Relaxed structures: Fr3FeF6

In Fr3FeF6, one Fe atom in 4 was replaced by Mg, Mn or Zn. All runs used one cell of 40 atoms, in which the atoms and the lattice relaxed.

Fr3FeF6 (Fm-3m), spin-polarized, relaxed in r2SCAN:
{"group": "Fm-3m", "cell": {"a": 9.635}, "sites": [["F", "24e", 0, 0, 0.2982], ["Fe", "4b", 0, 0, 0.5], ["Fr", "4a", 0, 0, 0], ["Fr", "8c", 0.25, 0.25, 0.25]]}

Fr3FeF6 (Fm-3m), spin-polarized, relaxed in PBEsol:
{"group": "Fm-3m", "cell": {"a": 9.568}, "sites": [["F", "24e", 0, 0, 0.2965], ["Fe", "4b", 0, 0, 0.5], ["Fr", "4a", 0, 0, 0], ["Fr", "8c", 0.25, 0.25, 0.25]]}

Fr3FeF6 (Fm-3m), spin-polarized, relaxed in r2SCAN+rVV10:
{"group": "Fm-3m", "cell": {"a": 9.548}, "sites": [["F", "24e", 0, 0, 0.297], ["Fe", "4b", 0, 0, 0.5], ["Fr", "4a", 0, 0, 0], ["Fr", "8c", 0.25, 0.25, 0.25]]}

Fr3FeF6 (Fm-3m), spin-polarized, relaxed in HSE12:
{"group": "Fm-3m", "cell": {"a": 9.679}, "sites": [["F", "24e", 0, 0, 0.2994], ["Fe", "4b", 0, 0, 0.5], ["Fr", "4a", 0, 0, 0], ["Fr", "8c", 0.25, 0.25, 0.25]]}

Mg substituting for Fe in Fr3FeF6 (Fm-3m), 1 in 4, spin-polarized, relaxed in r2SCAN:
{"group": "Pm-3m", "cell": {"a": 9.619}, "sites": [["F", "6e", 0, 0, 0.3038], ["F", "6f", 0.2922, 0.5, 0.5], ["F", "12h", 0, 0.1999, 0.5], ["Fe", "3d", 0, 0, 0.5], ["Fr", "1a", 0, 0, 0], ["Fr", "3c", 0, 0.5, 0.5], ["Fr", "8g", 0.2637, 0.2637, 0.2637], ["Mg", "1b", 0.5, 0.5, 0.5]]}

Mg substituting for Fe in Fr3FeF6 (Fm-3m), 1 in 4, spin-polarized, relaxed in PBEsol:
{"group": "Pm-3m", "cell": {"a": 9.549}, "sites": [["F", "6e", 0, 0, 0.3026], ["F", "6f", 0.2905, 0.5, 0.5], ["F", "12h", 0, 0.2017, 0.5], ["Fe", "3d", 0, 0, 0.5], ["Fr", "1a", 0, 0, 0], ["Fr", "3c", 0, 0.5, 0.5], ["Fr", "8g", 0.2645, 0.2645, 0.2645], ["Mg", "1b", 0.5, 0.5, 0.5]]}

Mg substituting for Fe in Fr3FeF6 (Fm-3m), 1 in 4, spin-polarized, relaxed in r2SCAN+rVV10:
{"group": "Pm-3m", "cell": {"a": 9.527}, "sites": [["F", "6e", 0, 0, 0.3021], ["F", "6f", 0.2916, 0.5, 0.5], ["F", "12h", 0, 0.2011, 0.5], ["Fe", "3d", 0, 0, 0.5], ["Fr", "1a", 0, 0, 0], ["Fr", "3c", 0, 0.5, 0.5], ["Fr", "8g", 0.2627, 0.2627, 0.2627], ["Mg", "1b", 0.5, 0.5, 0.5]]}

Mg substituting for Fe in Fr3FeF6 (Fm-3m), 1 in 4, spin-polarized, relaxed in HSE06:
{"group": "Pm-3m", "cell": {"a": 9.696}, "sites": [["F", "6e", 0, 0, 0.305], ["F", "6f", 0.2924, 0.5, 0.5], ["F", "12h", 0, 0.1989, 0.5], ["Fe", "3d", 0, 0, 0.5], ["Fr", "1a", 0, 0, 0], ["Fr", "3c", 0, 0.5, 0.5], ["Fr", "8g", 0.2652, 0.2652, 0.2652], ["Mg", "1b", 0.5, 0.5, 0.5]]}

Mn substituting for Fe in Fr3FeF6 (Fm-3m), 1 in 4, spin-polarized, relaxed in r2SCAN:
{"group": "Pm-3m", "cell": {"a": 9.626}, "sites": [["F", "6e", 0, 0, 0.298], ["F", "6f", 0.2983, 0.5, 0.5], ["F", "12h", 0, 0.202, 0.5], ["Fe", "3d", 0, 0, 0.5], ["Fr", "1a", 0, 0, 0], ["Fr", "3c", 0, 0.5, 0.5], ["Fr", "8g", 0.2501, 0.2501, 0.2501], ["Mn", "1b", 0.5, 0.5, 0.5]]}

Mn substituting for Fe in Fr3FeF6 (Fm-3m), 1 in 4, spin-polarized, relaxed in PBEsol:
{"group": "Pm-3m", "cell": {"a": 9.557}, "sites": [["F", "6e", 0, 0, 0.2959], ["F", "6f", 0.2991, 0.5, 0.5], ["F", "12h", 0, 0.2044, 0.5], ["Fe", "3d", 0, 0, 0.5], ["Fr", "1a", 0, 0, 0], ["Fr", "3c", 0, 0.5, 0.5], ["Fr", "8g", 0.2497, 0.2497, 0.2497], ["Mn", "1b", 0.5, 0.5, 0.5]]}

Mn substituting for Fe in Fr3FeF6 (Fm-3m), 1 in 4, spin-polarized, relaxed in r2SCAN+rVV10:
{"group": "Pm-3m", "cell": {"a": 9.54}, "sites": [["F", "6e", 0, 0, 0.2968], ["F", "6f", 0.2972, 0.5, 0.5], ["F", "12h", 0, 0.2031, 0.5], ["Fe", "3d", 0, 0, 0.5], ["Fr", "1a", 0, 0, 0], ["Fr", "3c", 0, 0.5, 0.5], ["Fr", "8g", 0.2499, 0.2499, 0.2499], ["Mn", "1b", 0.5, 0.5, 0.5]]}

Zn substituting for Fe in Fr3FeF6 (Fm-3m), 1 in 4, spin-polarized, relaxed in r2SCAN:
{"group": "Pm-3m", "cell": {"a": 9.621}, "sites": [["F", "6e", 0, 0, 0.3018], ["F", "6f", 0.2911, 0.5, 0.5], ["F", "12h", 0, 0.2006, 0.5], ["Fe", "3d", 0, 0, 0.5], ["Fr", "1a", 0, 0, 0], ["Fr", "3c", 0, 0.5, 0.5], ["Fr", "8g", 0.2597, 0.2597, 0.2597], ["Zn", "1b", 0.5, 0.5, 0.5]]}

Zn substituting for Fe in Fr3FeF6 (Fm-3m), 1 in 4, spin-polarized, relaxed in PBEsol:
{"group": "Pm-3m", "cell": {"a": 9.57}, "sites": [["F", "6e", 0, 0, 0.303], ["F", "6f", 0.2873, 0.5, 0.5], ["F", "12h", 0, 0.2014, 0.5], ["Fe", "3d", 0, 0, 0.5], ["Fr", "1a", 0, 0, 0], ["Fr", "3c", 0, 0.5, 0.5], ["Fr", "8g", 0.2644, 0.2644, 0.2644], ["Zn", "1b", 0.5, 0.5, 0.5]]}

Zn substituting for Fe in Fr3FeF6 (Fm-3m), 1 in 4, spin-polarized, relaxed in r2SCAN+rVV10:
{"group": "Pm-3m", "cell": {"a": 9.525}, "sites": [["F", "6e", 0, 0, 0.3002], ["F", "6f", 0.2909, 0.5, 0.5], ["F", "12h", 0, 0.2021, 0.5], ["Fe", "3d", 0, 0, 0.5], ["Fr", "1a", 0, 0, 0], ["Fr", "3c", 0, 0.5, 0.5], ["Fr", "8g", 0.2583, 0.2583, 0.2583], ["Zn", "1b", 0.5, 0.5, 0.5]]}
